Relaxed surfaces of SiSTe (Ima2)

Miller indices refer to the conventional cell with roughly a = 6.0 Å, b = 6.0 Å, c = 10.0 Å. A slab's termination, or an adsorbate's site, needn't be the most stable one. Unless it was free, the lattice is the bulk crystal's, which may come from another functional.

A (011) slab (6 S, 6 Si and 6 Te atoms), relaxed in r2SCAN+rVV10 with the first 6 atoms held:
18
Lattice="5.8915 0 0 2.9457 5.9763 0 0 0 28.103" pbc="T T F"
Te 4.419 0.443 12.309
S 4.419 4.508 13.949
Si 2.946 0.062 14.295
Si 5.891 0.062 14.295
Te 1.473 1.973 14.956
S 7.364 5.575 15.794
Te 7.364 3.345 7.119
S 4.419 1.469 8.737
Si 2.946 2.995 9.104
Si 5.891 2.995 9.104
Te 4.419 4.899 9.779
S 1.473 2.536 10.601
Te 4.419 3.478 17.517
S 1.473 1.752 19.433
Si 2.945 3.318 19.537
Si 5.893 3.318 19.537
Te 7.364 5.286 19.99
S 4.419 3.001 21.06

A (001) slab (6 S, 6 Si and 6 Te atoms), relaxed in r2SCAN+rVV10 with the first 6 atoms held:
18
Lattice="5.8915 0 0 0 5.9824 0 0 0 27.083" pbc="T T F"
Te 4.419 1.462 12.304
Te 1.473 4.52 12.304
Si 0 2.991 13.627
Si 2.946 2.991 13.627
S 1.473 1.926 14.779
S 4.419 4.056 14.779
Te 4.419 1.54 7.109
Te 1.473 4.443 7.109
Si 0 0 8.421
Si 2.946 0 8.421
S 1.473 1.061 9.567
S 4.419 4.922 9.567
Te 4.419 1.518 17.511
Te 1.473 4.464 17.511
Si 0 0 18.86
Si 2.946 0 18.86
S 1.473 0.986 20.06
S 4.419 4.996 20.06

A (013) slab (10 S, 10 Si and 10 Te atoms), relaxed in r2SCAN+rVV10 with the first 12 atoms held:
30
Lattice="5.8915 0 0 2.9457 10.3583 0 0 0 29.6527" pbc="T T F"
Si 2.946 0.043 12.028
Si 5.891 0.043 12.028
S 7.364 8.903 12.494
Te 1.473 4.562 13.106
S 1.473 0.39 13.558
Te 4.419 7.211 14.634
Si 2.946 5.226 15.017
Si 5.891 5.226 15.017
S 4.419 3.727 15.482
Te 7.364 9.745 16.095
S 7.364 5.573 16.546
Te 1.473 2.035 17.622
Te 4.419 4.825 7.126
Te 7.364 7.398 8.795
Si 2.949 5.396 9.062
Si 5.888 5.396 9.062
S 1.473 3.877 9.424
Te 4.419 9.743 10.113
S 4.419 5.629 10.611
Te 4.419 2.028 11.639
Si 2.945 0.049 18.02
Si 5.892 0.049 18.02
S 4.419 8.943 18.577
Te 4.419 4.522 19.045
S 4.419 0.376 19.538
Te 7.364 7.103 20.612
Si 2.942 5.111 20.986
Si 5.895 5.111 20.986
S 1.473 3.642 21.507
S 4.419 5.337 22.521
